Relaxed structures: In0.125Ga0.875As/Al0.4375Ga0.5625As0.75P0.25 on AlAs0.9375P0.0625(001)

Each layer is strained to the substrate's lattice, and an alloy is one quasirandom cell.

Bulk Al0.4375Ga0.5625As0.75P0.25, strained in its (001) plane (7 Al, 12 As, 9 Ga and 4 P atoms), relaxed in r2SCAN+rVV10:
32
Lattice="7.9946 0 0 0 7.9946 0 0 0 11.1163" pbc="T T T"
Al 3.956 4.047 0.699
Al 0.042 4.054 0.708
Ga 0.001 7.936 0.675
Ga 3.997 7.943 0.659
P 2.006 4.026 2.07
As 5.99 4.019 2.069
As 2.009 7.974 2.076
As 5.987 7.972 2.077
Al 2.001 2.047 3.411
Ga 5.993 2.001 3.458
Ga 2.043 5.958 3.473
Ga 5.95 5.992 3.509
As 0.011 2.007 4.849
As 3.986 2.004 4.851
As 0.006 5.988 4.85
P 3.989 5.986 4.851
Ga 3.998 4.049 6.229
Ga 3.99 7.939 6.212
Ga 0.006 7.985 6.25
Al 0.001 4.006 6.265
As 5.987 7.976 7.65
As 2.005 4.02 7.659
As 5.989 4.015 7.656
As 2.008 7.971 7.653
Al 2.007 1.994 9.022
Al 5.987 2.001 9.039
Al 2 5.999 9.103
Ga 5.995 5.992 9.102
As 0.007 2.005 10.438
As 3.99 2.006 10.439
P 0.005 5.988 10.43
P 3.994 5.988 10.428

A superlattice of the two layers (10 Al, 42 As, 34 Ga, 4 In and 6 P atoms), relaxed in r2SCAN:
96
Lattice="7.9946 0 0 0 7.9946 0 0 0 33.9384" pbc="T T T"
Ga 0.024 4.023 0.732
Ga 3.979 4.057 0.703
Ga 3.956 7.933 0.685
In 0.036 7.993 0.72
As 5.992 4.1 2.084
As 5.891 7.893 2.142
As 2.01 4.008 2.182
As 2.099 0 2.266
Ga 2.032 2.021 3.637
In 5.973 2.013 3.605
Ga 2.013 5.983 3.643
Ga 5.98 5.984 3.624
As 7.99 5.998 5.043
As 0.087 1.999 5.104
As 4.001 5.983 5.069
As 3.918 2.008 5.152
Ga 0.014 4.01 6.49
Ga 3.987 4.013 6.502
Ga 0.015 7.984 6.493
Ga 3.985 7.976 6.506
As 5.999 0.001 7.908
As 2.011 4.011 7.908
As 5.987 3.998 7.887
As 1.998 7.984 7.929
Ga 2.015 2.013 9.32
Ga 5.981 2.013 9.318
Ga 2.012 5.986 9.32
Ga 5.98 5.983 9.315
As 0 2.085 10.694
As 0.008 5.914 10.674
As 3.999 1.995 10.774
As 3.985 5.999 10.755
Ga 0.02 4.013 12.175
Ga 3.984 4.008 12.182
In 0.013 7.985 12.202
Ga 3.986 7.982 12.198
As 2 3.993 13.636
As 6.002 4.08 13.554
As 2.093 0.006 13.731
As 5.901 7.907 13.675
Ga 2.016 2.017 15.111
In 5.988 2.034 15.132
Ga 2.018 5.977 15.089
Ga 5.977 5.958 15.104
As 0.009 5.971 16.501
As 3.988 5.95 16.538
As 0.107 2.008 16.622
As 3.896 2.028 16.638
Ga 0.022 7.951 17.948
Ga 3.976 7.963 17.934
Al 0.068 4.025 18.002
Al 3.932 4.013 18.028
As 5.998 4.007 19.343
As 5.987 7.981 19.331
P 1.998 4.026 19.399
As 2.008 7.963 19.377
Al 1.998 2.036 20.712
Ga 5.996 1.996 20.736
Ga 2.04 5.96 20.781
Ga 5.95 5.996 20.77
As 0.006 2.002 22.136
As 3.992 2 22.135
P 3.999 5.988 22.133
As 7.989 5.988 22.132
Ga 4.002 4.048 23.507
Al 7.99 4.005 23.543
Ga 3.995 7.938 23.498
Ga 0.001 7.982 23.528
As 2.003 4.022 24.933
As 5.99 4.016 24.937
As 2.004 7.969 24.924
As 5.99 7.973 24.929
Al 2.002 1.992 26.291
Al 5.989 1.998 26.308
Al 1.996 6.002 26.374
Ga 5.997 5.995 26.38
As 0.004 2.005 27.707
As 3.991 1.995 27.693
P 0.004 5.99 27.706
P 3.992 5.999 27.689
Al 3.958 4.044 29.041
Ga 3.998 7.945 29.05
Al 0.038 4.051 29.09
Ga 7.993 7.94 29.065
P 2.027 4.019 30.41
As 5.966 4.023 30.427
As 2.008 7.984 30.463
As 5.985 7.974 30.478
Ga 5.971 2.025 31.835
Al 2.02 2.071 31.782
Ga 2.058 5.937 31.813
Ga 5.928 5.975 31.894
As 0.015 2.109 33.171
As 0.028 5.906 33.159
P 3.959 5.985 33.244
As 3.978 2.008 33.264
